Relaxed structures from a DFT study of a vacancy of O next to a vacancy of O in ZnO (P63mc)

They can include metastable forms and reference structures, such as a clean host or a free molecule. Learned potentials proposed many of the starting structures, and made any amorphous part.

A periodic cell (O68Zn70, charge +2), relaxed in HSE06:
138
Lattice="0 11.2562 -5.221 8.1234 -8.4421 -5.221 -8.1234 -8.4421 -5.221" pbc="T T T"
O 0.008 -9.403 -13.683
O 0.008 -3.758 -13.731
Zn 0.011 -7.514 -13.058
Zn -1.606 -4.688 -13.053
Zn 1.615 -4.696 -13.05
Zn 0.005 -1.891 -13.06
Zn -3.251 -1.883 -13.036
Zn 3.248 -1.889 -13.041
O -0.003 -13.127 -11.065
O -1.624 -10.327 -11.074
O 1.619 -10.337 -11.081
O -0.007 -7.519 -11.075
O 3.235 -7.51 -11.076
O -1.621 -4.693 -11.071
O 1.621 -4.693 -11.073
O -3.257 -1.896 -11.056
O 0.003 -1.885 -11.079
O 3.256 -1.876 -11.063
O -4.875 0.944 -11.084
O 4.888 0.951 -11.091
O -3.287 -7.487 -11.009
O -1.616 0.936 -11.033
O 1.625 0.943 -11.043
Zn 0.034 -15.024 -10.487
Zn -1.617 -6.564 -10.455
Zn 1.608 -6.567 -10.452
Zn -1.624 -0.963 -10.455
Zn -4.87 -0.932 -10.453
Zn 1.622 -0.949 -10.454
Zn -6.494 1.892 -10.467
Zn -3.254 1.878 -10.457
Zn 3.263 1.883 -10.457
Zn -1.653 -12.184 -10.397
Zn 1.661 -12.193 -10.414
Zn 0.002 -9.387 -10.436
Zn -3.248 -3.773 -10.443
Zn 0.001 -3.754 -10.441
Zn 3.239 -3.752 -10.444
Zn 4.868 -0.924 -10.441
Zn 6.507 1.842 -10.399
Zn 0.005 1.87 -10.399
O 3.253 -9.378 -8.458
O -1.627 -6.566 -8.46
O 1.594 -6.557 -8.464
O 4.856 -6.558 -8.474
O -6.47 -3.777 -8.467
O -3.304 -3.828 -8.451
O -0.011 -3.752 -8.458
O 3.247 -3.757 -8.457
O 6.477 -3.736 -8.471
O -1.644 -0.982 -8.462
O 1.622 -0.952 -8.462
O -4.857 -0.931 -8.469
O 4.852 -0.908 -8.452
O -6.506 1.881 -8.486
O -3.266 1.889 -8.472
O 3.266 1.888 -8.47
O -4.883 4.683 -8.458
O -1.636 4.713 -8.468
O 1.647 4.7 -8.455
O -1.626 -12.193 -8.433
O 1.631 -12.194 -8.449
O -3.24 -9.368 -8.447
O 0.002 -9.383 -8.45
O -0.004 1.87 -8.357
O 6.498 1.867 -8.433
O 4.875 4.682 -8.431
Zn 4.845 -10.381 -7.851
Zn -4.892 -4.838 -7.861
Zn -1.691 0.887 -7.904
Zn 1.689 0.908 -7.885
Zn -0.001 3.817 -7.897
Zn -4.856 -10.343 -7.84
Zn -1.608 -10.321 -7.802
Zn 1.622 -10.319 -7.813
Zn -5.897 -7.512 -7.844
Zn -3.195 -7.506 -7.843
Zn -0.004 -7.515 -7.813
Zn 3.178 -7.503 -7.844
Zn -1.626 -4.686 -7.834
Zn 1.612 -4.682 -7.833
Zn 4.854 -4.682 -7.815
Zn -3.271 -1.931 -7.845
Zn -0.001 -1.883 -7.833
Zn 3.246 -1.884 -7.832
Zn -6.457 -1.839 -7.839
Zn 6.465 -1.81 -7.835
Zn -4.887 0.947 -7.844
Zn 4.863 0.96 -7.787
Zn 3.253 3.741 -7.802
Zn -3.25 3.76 -7.835
Zn -1.613 6.595 -7.841
Zn 1.628 6.581 -7.838
Zn 6.11 -7.732 -7.688
O -6.466 -7.486 -5.964
O -3.256 -7.496 -5.877
O 3.268 -7.496 -5.864
O -4.884 -4.716 -5.886
O -1.617 -4.686 -5.852
O -3.262 -1.89 -5.857
O -1.651 0.923 -5.864
O -0.009 3.776 -5.857
O -1.627 6.584 -5.852
O 0.006 9.394 -5.851
O 0.003 -7.516 -5.819
O 6.501 -7.508 -5.843
O 1.625 -4.691 -5.847
O 4.882 -4.695 -5.841
O 0.01 -1.866 -5.842
O 3.254 -1.875 -5.842
O 1.651 0.944 -5.843
Zn -0.008 1.875 -5.778
O 3.24 3.702 -5.804
O -3.252 3.753 -5.85
O 1.628 6.564 -5.849
Zn -3.256 -3.77 -5.252
Zn -1.634 -0.966 -5.255
Zn -3.275 1.882 -5.252
Zn -4.864 -6.56 -5.192
Zn -1.623 -6.556 -5.233
Zn 1.638 -6.563 -5.226
Zn 4.858 -6.549 -5.174
Zn 3.245 -3.755 -5.229
Zn 0.004 -3.749 -5.221
Zn -4.881 -0.943 -5.229
Zn 1.633 -0.945 -5.223
Zn 4.877 -0.942 -5.219
Zn -1.648 4.714 -5.25
Zn 1.635 4.697 -5.245
Zn 0.006 7.511 -5.234
Zn 3.236 1.868 -5.08
O -3.259 -3.779 -3.264
O -1.621 -0.958 -3.258
O 3.258 -3.752 -3.243
O 0.015 -3.711 -3.232
O 1.666 -0.843 -3.229
Zn 0.044 -1.832 -2.606
Zn -0.005 4.193 -2.471

A periodic cell (O68Zn70), relaxed in HSE06:
138
Lattice="0 11.2562 -5.221 8.1234 -8.4421 -5.221 -8.1234 -8.4421 -5.221" pbc="T T T"
O 0.023 -9.311 -13.672
O 0.056 -3.815 -13.717
Zn 0.162 -7.402 -13.099
Zn 1.626 -4.926 -13.127
Zn -1.6 -4.691 -13.071
Zn -3.247 -1.875 -13.053
Zn 0.02 -1.932 -13.08
Zn 3.229 -1.931 -13.079
O 0.022 -13.2 -11.06
O -1.613 -10.337 -11.069
O 1.624 -10.333 -11.068
O -3.249 -7.508 -11.061
O 0.011 -7.496 -11.096
O 3.237 -7.497 -11.097
O -1.629 -4.681 -11.079
O 1.625 -4.71 -11.119
O -3.271 -1.854 -11.062
O -0.003 -1.883 -11.087
O 3.251 -1.883 -11.086
O -1.641 0.941 -11.069
O 1.624 0.943 -11.071
O 4.89 0.942 -11.069
O -4.932 0.997 -11.048
Zn 0.156 -15.112 -10.497
Zn 0.003 -9.371 -10.458
Zn -1.618 -6.564 -10.461
Zn 0.014 -3.762 -10.466
Zn 3.235 -3.762 -10.466
Zn 1.624 -0.942 -10.46
Zn -6.5 2.064 -10.458
Zn -1.6 -12.225 -10.45
Zn 1.624 -12.209 -10.447
Zn 1.625 -6.565 -10.429
Zn -3.253 -3.74 -10.446
Zn -4.894 -0.899 -10.439
Zn -1.623 -0.942 -10.45
Zn 4.872 -0.941 -10.449
Zn -3.262 1.881 -10.436
Zn -0.008 1.875 -10.445
Zn 3.256 1.875 -10.445
Zn 6.511 1.881 -10.436
O -1.607 -12.218 -8.46
O 1.624 -12.202 -8.462
O -3.246 -9.389 -8.454
O -0.001 -9.377 -8.466
O 3.25 -9.378 -8.466
O -1.634 -6.562 -8.465
O 4.882 -6.562 -8.467
O 0.001 -3.752 -8.471
O 3.247 -3.751 -8.471
O -6.499 -3.736 -8.453
O -3.266 -3.735 -8.454
O 6.515 -3.735 -8.454
O -4.898 -0.868 -8.452
O -1.631 -0.938 -8.46
O 1.624 -0.939 -8.47
O 4.88 -0.937 -8.46
O -0.017 1.87 -8.457
O 3.266 1.87 -8.457
O -4.928 4.63 -8.495
O -1.638 4.687 -8.457
O 1.624 4.685 -8.454
O 4.887 4.686 -8.457
O -4.904 -6.581 -8.432
O 1.624 -6.566 -8.449
O -3.305 1.863 -8.449
O 6.554 1.863 -8.448
Zn -5.04 1.044 -7.881
Zn -4.881 -10.305 -7.825
Zn -1.617 -10.335 -7.841
Zn 1.624 -10.323 -7.842
Zn 4.866 -10.335 -7.841
Zn -3.255 -7.508 -7.835
Zn -0.009 -7.503 -7.831
Zn 3.258 -7.503 -7.832
Zn -4.881 -4.693 -7.83
Zn -1.632 -4.679 -7.844
Zn 1.624 -4.684 -7.829
Zn 4.88 -4.679 -7.844
Zn -6.499 -1.856 -7.834
Zn -0.002 -1.873 -7.835
Zn 3.25 -1.873 -7.836
Zn -3.277 -1.844 -7.839
Zn 6.524 -1.845 -7.838
Zn -1.658 0.939 -7.83
Zn 1.624 0.939 -7.843
Zn 4.906 0.939 -7.831
Zn -0.008 3.747 -7.831
Zn 3.257 3.747 -7.831
Zn -3.273 3.751 -7.85
Zn -1.628 6.567 -7.831
Zn 1.624 6.565 -7.833
O -1.631 -4.691 -5.853
O 4.879 -4.691 -5.853
O 1.625 0.938 -5.857
O -3.245 3.761 -5.857
O -3.303 -7.498 -5.844
O -0.017 -7.5 -5.843
O 3.265 -7.5 -5.843
O 6.551 -7.498 -5.844
O -4.897 -4.756 -5.84
O 1.624 -4.69 -5.841
O -3.262 -1.895 -5.848
O 0.004 -1.874 -5.843
O 3.245 -1.874 -5.843
O -1.625 0.934 -5.84
O 0 3.747 -5.84
O 3.249 3.747 -5.84
O -1.604 6.588 -5.841
O 1.625 6.575 -5.845
O 0.058 9.437 -5.826
Zn -5.028 -6.666 -5.273
Zn -1.659 -6.567 -5.226
Zn 1.624 -6.572 -5.224
Zn 4.908 -6.567 -5.226
Zn -3.275 -3.782 -5.229
Zn -0.006 -3.753 -5.221
Zn 3.254 -3.753 -5.221
Zn -4.878 -0.929 -5.238
Zn -1.634 -0.949 -5.225
Zn 1.624 -0.924 -5.205
Zn 4.883 -0.949 -5.225
Zn -3.257 1.878 -5.242
Zn 0.007 1.867 -5.209
Zn 3.242 1.867 -5.209
Zn -1.621 4.701 -5.225
Zn 1.625 4.695 -5.223
Zn 0.019 7.542 -5.218
O -3.267 -3.775 -3.239
O -0.001 -3.741 -3.228
O 3.25 -3.741 -3.228
O -1.629 -0.946 -3.233
O 1.624 -0.895 -3.207
O 0.028 1.861 -3.212
Zn 0.006 -1.863 -2.604
Zn -1.621 0.935 -2.614
Zn 0.006 3.749 -2.609
Zn 1.623 0.947 -2.458

A periodic cell (O68Zn70, charge +2), relaxed in DD-r2SCAN (23.1% exact exchange):
138
Lattice="0 11.1744 -5.1763 8.0644 -8.3808 -5.1763 -8.0644 -8.3808 -5.1763" pbc="T T T"
O 0.01 -9.338 -13.568
O 0.008 -3.729 -13.612
Zn 0.013 -7.462 -12.95
Zn -1.593 -4.653 -12.942
Zn 1.601 -4.662 -12.936
Zn -3.227 -1.867 -12.926
Zn 0.006 -1.875 -12.95
Zn 3.224 -1.873 -12.928
O -0.003 -13.033 -10.971
O -1.611 -10.253 -10.981
O 1.607 -10.264 -10.988
O -0.007 -7.466 -10.982
O 3.209 -7.455 -10.982
O -1.609 -4.658 -10.975
O 1.609 -4.658 -10.976
O -3.234 -1.882 -10.961
O 0.003 -1.869 -10.984
O 3.233 -1.859 -10.966
O -4.841 0.941 -10.991
O 4.854 0.947 -11.001
O -3.266 -7.429 -10.908
O -1.604 0.932 -10.933
O 1.613 0.939 -10.946
Zn 0.035 -14.915 -10.397
Zn -1.603 -6.517 -10.368
Zn 1.594 -6.519 -10.363
Zn -3.226 -3.745 -10.356
Zn 0.001 -3.725 -10.352
Zn 3.216 -3.723 -10.355
Zn -1.613 -0.955 -10.366
Zn -4.834 -0.921 -10.367
Zn 1.611 -0.939 -10.364
Zn 4.833 -0.912 -10.352
Zn -6.448 1.884 -10.383
Zn -3.231 1.869 -10.372
Zn 3.242 1.872 -10.371
Zn -1.638 -12.095 -10.308
Zn 1.65 -12.107 -10.329
Zn 0.004 -9.32 -10.347
Zn 6.46 1.831 -10.31
Zn 0.006 1.857 -10.3
O -1.614 -12.1 -8.358
O 1.619 -12.104 -8.377
O -3.217 -9.294 -8.373
O 0.002 -9.314 -8.377
O 3.23 -9.309 -8.387
O -1.616 -6.518 -8.387
O 1.58 -6.509 -8.39
O 4.82 -6.508 -8.403
O -6.419 -3.752 -8.396
O -3.285 -3.805 -8.379
O -0.011 -3.723 -8.385
O 3.223 -3.727 -8.383
O 6.428 -3.707 -8.399
O -1.635 -0.977 -8.389
O -4.82 -0.922 -8.398
O 1.61 -0.942 -8.387
O 4.816 -0.896 -8.378
O -6.46 1.87 -8.416
O -3.243 1.879 -8.401
O 3.245 1.877 -8.4
O 6.451 1.853 -8.358
O -4.85 4.65 -8.382
O 4.841 4.649 -8.356
O -1.626 4.681 -8.396
O 1.638 4.665 -8.381
O -0.004 1.856 -8.272
Zn -4.822 -10.266 -7.778
Zn 4.812 -10.305 -7.79
Zn -5.851 -7.448 -7.784
Zn -3.182 -7.441 -7.786
Zn 3.156 -7.446 -7.781
Zn -4.859 -4.825 -7.806
Zn -1.614 -4.649 -7.771
Zn 1.6 -4.647 -7.767
Zn 4.818 -4.647 -7.751
Zn -3.25 -1.923 -7.782
Zn -0.001 -1.868 -7.767
Zn 3.223 -1.869 -7.765
Zn -6.407 -1.831 -7.777
Zn 6.417 -1.797 -7.772
Zn -4.853 0.942 -7.779
Zn -1.683 0.879 -7.837
Zn 1.682 0.904 -7.813
Zn -3.227 3.735 -7.768
Zn -0.002 3.793 -7.829
Zn 1.617 6.534 -7.774
Zn -1.602 6.551 -7.778
Zn -1.598 -10.241 -7.733
Zn 1.61 -10.242 -7.746
Zn -0.006 -7.46 -7.743
Zn 4.827 0.956 -7.714
Zn 3.232 3.714 -7.732
Zn 6.072 -7.672 -7.627
O -6.418 -7.428 -5.921
O 0.003 -7.463 -5.764
O 6.456 -7.452 -5.792
O -3.237 -7.438 -5.832
O 3.246 -7.44 -5.816
O -4.851 -4.685 -5.844
O -1.606 -4.652 -5.803
O 1.613 -4.657 -5.796
O 4.849 -4.661 -5.791
O -3.241 -1.878 -5.809
O 0.011 -1.851 -5.791
O 3.232 -1.861 -5.791
O -1.641 0.916 -5.813
O 1.644 0.94 -5.79
O -3.229 3.727 -5.799
O 3.216 3.67 -5.751
O -0.009 3.752 -5.805
O -1.616 6.541 -5.803
O 1.617 6.519 -5.8
O 0.006 9.328 -5.802
Zn -0.008 1.862 -5.734
Zn -1.615 -6.508 -5.192
Zn 1.628 -6.516 -5.183
Zn -3.237 -3.746 -5.214
Zn 0.004 -3.721 -5.179
Zn 3.223 -3.728 -5.188
Zn -1.625 -0.96 -5.215
Zn -4.848 -0.936 -5.188
Zn 1.622 -0.937 -5.181
Zn 4.845 -0.935 -5.176
Zn -3.254 1.869 -5.209
Zn -1.637 4.684 -5.207
Zn 1.625 4.665 -5.204
Zn 0.007 7.459 -5.194
Zn -4.831 -6.512 -5.144
Zn 4.825 -6.502 -5.13
Zn 3.211 1.856 -5.013
O -3.237 -3.752 -3.241
O 0.016 -3.682 -3.205
O 3.235 -3.723 -3.216
O -1.608 -0.952 -3.233
O 1.655 -0.829 -3.201
Zn 0.046 -1.816 -2.589
Zn -0.005 4.159 -2.456

A periodic cell (O68Zn70), relaxed in DD-r2SCAN (23.1% exact exchange):
138
Lattice="0 11.1744 -5.1763 8.0644 -8.3808 -5.1763 -8.0644 -8.3808 -5.1763" pbc="T T T"
O 0.024 -9.236 -13.552
O 0.06 -3.791 -13.601
Zn 0.175 -7.338 -12.995
Zn 1.614 -4.905 -13.017
Zn -1.587 -4.655 -12.962
Zn 0.022 -1.924 -12.972
Zn 3.203 -1.922 -12.971
Zn -3.223 -1.861 -12.941
O 0.023 -13.109 -10.963
O -1.6 -10.263 -10.973
O 1.612 -10.257 -10.973
O -3.226 -7.454 -10.963
O 0.014 -7.439 -11.006
O 3.211 -7.439 -11.007
O 1.613 -4.678 -11.026
O -1.617 -4.645 -10.983
O -0.003 -1.87 -10.993
O 3.227 -1.869 -10.993
O -3.248 -1.839 -10.965
O -1.63 0.935 -10.974
O 1.612 0.938 -10.976
O 4.855 0.935 -10.974
O -4.9 0.994 -10.948
Zn 0.169 -15.009 -10.412
Zn -1.585 -12.139 -10.362
Zn 1.612 -12.118 -10.359
Zn 0.002 -9.299 -10.373
Zn -1.604 -6.515 -10.375
Zn -3.23 -3.712 -10.357
Zn 0.015 -3.734 -10.378
Zn 3.21 -3.734 -10.378
Zn -1.609 -0.935 -10.361
Zn 1.612 -0.935 -10.374
Zn 4.835 -0.935 -10.361
Zn -0.008 1.862 -10.355
Zn 3.233 1.862 -10.356
Zn -6.452 2.058 -10.36
Zn 1.613 -6.517 -10.333
Zn -4.858 -0.889 -10.35
Zn -3.237 1.867 -10.347
Zn 6.462 1.867 -10.347
O -1.594 -12.131 -8.386
O 1.612 -12.112 -8.389
O -3.222 -9.321 -8.378
O -0.001 -9.307 -8.394
O 3.226 -9.307 -8.394
O -4.872 -6.536 -8.355
O -1.623 -6.512 -8.393
O 1.612 -6.517 -8.37
O 4.847 -6.512 -8.394
O -6.452 -3.708 -8.378
O -3.244 -3.705 -8.38
O 0.001 -3.723 -8.399
O 3.223 -3.723 -8.399
O 6.469 -3.705 -8.38
O -4.864 -0.855 -8.376
O -1.62 -0.93 -8.386
O 1.612 -0.932 -8.398
O 4.845 -0.93 -8.386
O -3.286 1.849 -8.374
O 6.511 1.849 -8.374
O -0.02 1.856 -8.382
O 3.244 1.856 -8.383
O -4.898 4.592 -8.424
O -1.626 4.653 -8.383
O 1.612 4.65 -8.378
O 4.852 4.653 -8.382
Zn -1.603 -10.262 -7.777
Zn 4.828 -10.262 -7.776
Zn -4.846 -10.229 -7.756
Zn 1.612 -10.247 -7.778
Zn -3.231 -7.452 -7.768
Zn -0.011 -7.447 -7.762
Zn 3.236 -7.447 -7.763
Zn -4.845 -4.659 -7.763
Zn -1.621 -4.642 -7.778
Zn 1.612 -4.648 -7.759
Zn 4.845 -4.642 -7.778
Zn -0.001 -1.858 -7.768
Zn 3.226 -1.858 -7.768
Zn -6.452 -1.842 -7.769
Zn -3.256 -1.826 -7.772
Zn 6.48 -1.827 -7.772
Zn -1.65 0.934 -7.763
Zn 1.613 0.933 -7.777
Zn 4.874 0.934 -7.763
Zn -5.017 1.046 -7.821
Zn -3.252 3.725 -7.785
Zn -0.009 3.719 -7.762
Zn 3.234 3.719 -7.762
Zn -1.617 6.52 -7.764
Zn 1.612 6.517 -7.765
O -3.285 -7.442 -5.79
O -0.019 -7.444 -5.789
O 3.244 -7.444 -5.79
O 6.509 -7.442 -5.791
O -4.863 -4.728 -5.787
O -1.619 -4.656 -5.802
O 1.612 -4.656 -5.787
O 4.844 -4.656 -5.802
O -3.239 -1.882 -5.796
O 0.005 -1.859 -5.79
O 3.22 -1.859 -5.79
O -1.614 0.927 -5.786
O 1.613 0.932 -5.807
O -3.222 3.736 -5.807
O 0 3.719 -5.786
O 3.226 3.719 -5.786
O -1.591 6.542 -5.789
O 1.613 6.527 -5.792
O 0.061 9.373 -5.772
Zn -5.007 -6.626 -5.234
Zn -1.652 -6.518 -5.182
Zn 1.612 -6.525 -5.178
Zn 4.877 -6.518 -5.182
Zn -3.254 -3.757 -5.186
Zn -0.007 -3.725 -5.175
Zn 3.232 -3.725 -5.175
Zn -4.842 -0.918 -5.197
Zn -1.623 -0.944 -5.18
Zn 1.612 -0.915 -5.156
Zn 4.848 -0.944 -5.18
Zn -3.236 1.865 -5.201
Zn 0.008 1.851 -5.161
Zn 3.218 1.852 -5.16
Zn -1.61 4.668 -5.181
Zn 1.613 4.661 -5.178
Zn 0.019 7.491 -5.173
O -3.246 -3.75 -3.21
O -0.001 -3.712 -3.197
O 3.226 -3.712 -3.197
O -1.617 -0.94 -3.203
O 1.612 -0.884 -3.174
O 0.031 1.845 -3.179
Zn 0.006 -1.848 -2.579
Zn -1.61 0.929 -2.592
Zn 0.005 3.721 -2.587
Zn 1.611 0.94 -2.416

A periodic cell (O68Zn70, charge +2), relaxed in r2SCAN:
138
Lattice="0 11.2083 -5.2113 8.0889 -8.4062 -5.2113 -8.0889 -8.4062 -5.2113" pbc="T T T"
O 0.014 -9.369 -13.664
O 0.009 -3.74 -13.716
Zn 0.015 -7.487 -13.037
Zn -1.596 -4.666 -13.03
Zn 1.605 -4.675 -13.024
Zn -3.237 -1.871 -13.011
Zn 0.006 -1.881 -13.039
Zn 3.235 -1.876 -13.012
O -1.617 -10.282 -11.057
O 1.612 -10.297 -11.067
O -0.009 -7.489 -11.061
O 3.218 -7.478 -11.062
O -1.613 -4.671 -11.055
O 1.613 -4.673 -11.056
O 0.004 -1.874 -11.064
O -4.855 0.944 -11.068
O 4.868 0.949 -11.077
O -0.003 -13.072 -11.049
O -3.284 -7.447 -10.977
O -3.244 -1.889 -11.038
O 3.242 -1.863 -11.042
O -1.609 0.933 -11.014
O 1.618 0.941 -11.028
Zn 0.039 -14.962 -10.477
Zn -6.466 1.895 -10.454
Zn -1.642 -12.132 -10.377
Zn 1.659 -12.147 -10.402
Zn 0.005 -9.349 -10.416
Zn -1.609 -6.536 -10.437
Zn 1.599 -6.54 -10.432
Zn -3.235 -3.757 -10.422
Zn 0.001 -3.735 -10.421
Zn 3.224 -3.734 -10.423
Zn -1.618 -0.957 -10.434
Zn -4.849 -0.923 -10.435
Zn 1.614 -0.94 -10.428
Zn 4.847 -0.914 -10.417
Zn 6.478 1.836 -10.375
Zn -3.239 1.876 -10.44
Zn 0.007 1.861 -10.37
Zn 3.249 1.876 -10.435
O 1.583 -6.529 -8.452
O 4.832 -6.525 -8.464
O -6.431 -3.779 -8.456
O 6.445 -3.72 -8.461
O -4.836 -0.929 -8.458
O -6.479 1.876 -8.48
O -3.252 1.884 -8.461
O 3.253 1.882 -8.457
O -1.629 4.697 -8.455
O -1.62 -12.134 -8.419
O 1.625 -12.142 -8.443
O -3.228 -9.315 -8.433
O 0.002 -9.342 -8.439
O 3.24 -9.337 -8.449
O -1.626 -6.538 -8.449
O -3.301 -3.826 -8.438
O -0.012 -3.734 -8.446
O 3.23 -3.738 -8.444
O -1.643 -0.983 -8.448
O 1.614 -0.941 -8.443
O 4.832 -0.898 -8.435
O 6.469 1.857 -8.415
O -4.863 4.665 -8.441
O 1.643 4.678 -8.436
O 4.854 4.663 -8.413
O -0.004 1.86 -8.343
Zn -4.871 -4.879 -7.869
Zn -1.684 0.881 -7.886
Zn 1.684 0.912 -7.852
Zn -0.002 3.798 -7.877
Zn -4.838 -10.292 -7.827
Zn -1.605 -10.268 -7.785
Zn 1.615 -10.274 -7.799
Zn 4.828 -10.334 -7.839
Zn -5.848 -7.453 -7.844
Zn -3.211 -7.45 -7.842
Zn -0.01 -7.482 -7.794
Zn 3.164 -7.47 -7.828
Zn -1.62 -4.663 -7.82
Zn 1.604 -4.662 -7.815
Zn 4.831 -4.66 -7.799
Zn -3.263 -1.937 -7.833
Zn -0.002 -1.873 -7.816
Zn 3.232 -1.873 -7.815
Zn -6.426 -1.848 -7.827
Zn 6.44 -1.804 -7.821
Zn -4.868 0.942 -7.832
Zn 4.839 0.961 -7.755
Zn -3.235 3.746 -7.819
Zn 3.241 3.722 -7.774
Zn -1.604 6.574 -7.829
Zn 1.621 6.554 -7.823
Zn 6.09 -7.692 -7.677
O -6.433 -7.449 -5.975
O -3.246 -7.46 -5.876
O 3.254 -7.463 -5.855
O -4.864 -4.703 -5.896
O -3.251 -1.885 -5.853
O -1.647 0.918 -5.852
O 0.004 -7.485 -5.809
O 6.474 -7.475 -5.831
O -1.61 -4.665 -5.845
O 1.617 -4.672 -5.837
O 4.862 -4.676 -5.832
O 0.012 -1.855 -5.832
O 3.242 -1.866 -5.832
O 1.655 0.949 -5.817
O -3.24 3.739 -5.842
O 3.228 3.674 -5.787
O -0.01 3.764 -5.843
O 1.622 6.537 -5.842
O -1.621 6.563 -5.846
O 0.007 9.359 -5.844
Zn -0.009 1.866 -5.738
Zn -4.845 -6.531 -5.175
Zn -1.618 -6.528 -5.224
Zn 1.631 -6.537 -5.211
Zn 4.838 -6.522 -5.16
Zn -3.25 -3.76 -5.25
Zn 0.004 -3.732 -5.21
Zn 3.232 -3.739 -5.219
Zn -1.632 -0.965 -5.247
Zn -4.863 -0.939 -5.221
Zn 1.627 -0.939 -5.211
Zn 4.86 -0.936 -5.208
Zn -3.266 1.875 -5.242
Zn -1.644 4.7 -5.241
Zn 1.632 4.679 -5.236
Zn 0.008 7.483 -5.226
Zn 3.222 1.865 -5.004
O -3.246 -3.762 -3.268
O -1.609 -0.953 -3.258
O 0.018 -3.686 -3.228
O 3.244 -3.73 -3.24
O 1.663 -0.815 -3.224
Zn 0.053 -1.813 -2.602
Zn -0.004 4.166 -2.476

A periodic cell (O68Zn70), relaxed in r2SCAN:
138
Lattice="0 11.2083 -5.2113 8.0889 -8.4062 -5.2113 -8.0889 -8.4062 -5.2113" pbc="T T T"
O 0.074 -3.817 -13.702
O 0.029 -9.248 -13.645
Zn 0.211 -7.338 -13.083
Zn 1.62 -4.967 -13.112
Zn 0.026 -1.944 -13.06
Zn 3.208 -1.942 -13.059
Zn -1.586 -4.671 -13.048
Zn -3.231 -1.867 -13.024
O 0.015 -7.46 -11.082
O 3.22 -7.462 -11.084
O -1.624 -4.657 -11.062
O 1.618 -4.695 -11.11
O -0.003 -1.878 -11.073
O 3.237 -1.876 -11.072
O -1.637 0.937 -11.051
O 1.617 0.941 -11.052
O 4.872 0.938 -11.051
O 0.028 -13.163 -11.039
O -1.601 -10.299 -11.05
O 1.617 -10.291 -11.05
O -3.235 -7.477 -11.039
O -3.263 -1.838 -11.041
O -4.924 1.009 -11.027
Zn 0.194 -15.072 -10.488
Zn -6.472 2.116 -10.482
Zn -1.585 -12.181 -10.43
Zn 1.616 -12.157 -10.426
Zn 0.003 -9.325 -10.44
Zn -1.607 -6.534 -10.444
Zn 1.619 -6.536 -10.394
Zn -3.24 -3.719 -10.424
Zn 0.019 -3.749 -10.447
Zn 3.216 -3.748 -10.448
Zn -4.877 -0.88 -10.414
Zn -1.613 -0.94 -10.427
Zn 1.617 -0.939 -10.442
Zn 4.848 -0.939 -10.427
Zn -3.247 1.872 -10.411
Zn -0.009 1.867 -10.42
Zn 3.243 1.867 -10.421
Zn 6.482 1.872 -10.411
O -0.001 -9.335 -8.453
O 3.235 -9.336 -8.453
O -1.629 -6.53 -8.453
O 4.863 -6.53 -8.454
O 0.001 -3.733 -8.459
O 3.233 -3.733 -8.46
O 1.617 -0.934 -8.459
O -4.925 4.592 -8.489
O -1.594 -12.174 -8.446
O 1.617 -12.152 -8.449
O -3.229 -9.35 -8.439
O -4.89 -6.557 -8.41
O 1.617 -6.537 -8.425
O -6.472 -3.715 -8.437
O -3.257 -3.71 -8.439
O 6.491 -3.71 -8.438
O -1.627 -0.932 -8.445
O 4.861 -0.932 -8.445
O -4.884 -0.841 -8.434
O -3.309 1.85 -8.431
O -0.024 1.86 -8.439
O 3.258 1.86 -8.44
O 6.544 1.85 -8.43
O -1.634 4.666 -8.441
O 1.618 4.663 -8.436
O 4.87 4.665 -8.441
Zn -5.068 1.071 -7.874
Zn -4.859 -10.26 -7.808
Zn -1.605 -10.298 -7.826
Zn 1.617 -10.282 -7.827
Zn 4.84 -10.298 -7.826
Zn -3.239 -7.476 -7.817
Zn -0.013 -7.47 -7.81
Zn 3.248 -7.47 -7.811
Zn -4.86 -4.671 -7.812
Zn -1.628 -4.653 -7.829
Zn 1.617 -4.66 -7.807
Zn 4.862 -4.653 -7.829
Zn -0.003 -1.862 -7.816
Zn 3.236 -1.862 -7.816
Zn -6.471 -1.843 -7.819
Zn -3.274 -1.823 -7.823
Zn 6.507 -1.823 -7.823
Zn -1.664 0.938 -7.811
Zn 1.617 0.936 -7.826
Zn 4.898 0.938 -7.811
Zn -3.266 3.735 -7.837
Zn -0.011 3.73 -7.81
Zn 3.246 3.73 -7.81
Zn -1.623 6.539 -7.812
Zn 1.617 6.536 -7.814
O -3.231 3.749 -5.85
O -3.304 -7.464 -5.832
O -0.023 -7.466 -5.829
O 3.257 -7.466 -5.83
O 6.538 -7.464 -5.832
O -4.883 -4.756 -5.828
O -1.627 -4.671 -5.845
O 1.617 -4.671 -5.827
O 4.861 -4.671 -5.845
O -3.253 -1.893 -5.839
O 0.005 -1.865 -5.83
O 3.229 -1.864 -5.83
O -1.619 0.929 -5.827
O 1.618 0.935 -5.848
O 0 3.73 -5.826
O 3.236 3.73 -5.826
O -1.591 6.568 -5.829
O 1.618 6.551 -5.833
O 0.07 9.414 -5.815
Zn -5.046 -6.664 -5.274
Zn -1.664 -6.539 -5.213
Zn 1.617 -6.547 -5.209
Zn 4.898 -6.539 -5.214
Zn -3.271 -3.775 -5.218
Zn -0.009 -3.738 -5.207
Zn 3.243 -3.737 -5.208
Zn -4.858 -0.919 -5.229
Zn -1.632 -0.949 -5.213
Zn 1.617 -0.917 -5.184
Zn 4.867 -0.949 -5.213
Zn -3.247 1.871 -5.234
Zn 0.008 1.856 -5.19
Zn 3.228 1.857 -5.189
Zn -1.614 4.686 -5.213
Zn 1.618 4.678 -5.21
Zn 0.023 7.525 -5.203
O -3.261 -3.768 -3.235
O -0.002 -3.724 -3.221
O 3.237 -3.723 -3.222
O -1.625 -0.944 -3.228
O 1.617 -0.88 -3.192
O 0.035 1.85 -3.2
Zn 0.004 -1.854 -2.597
Zn -1.616 0.93 -2.607
Zn 0.005 3.735 -2.601
Zn 1.616 0.948 -2.413
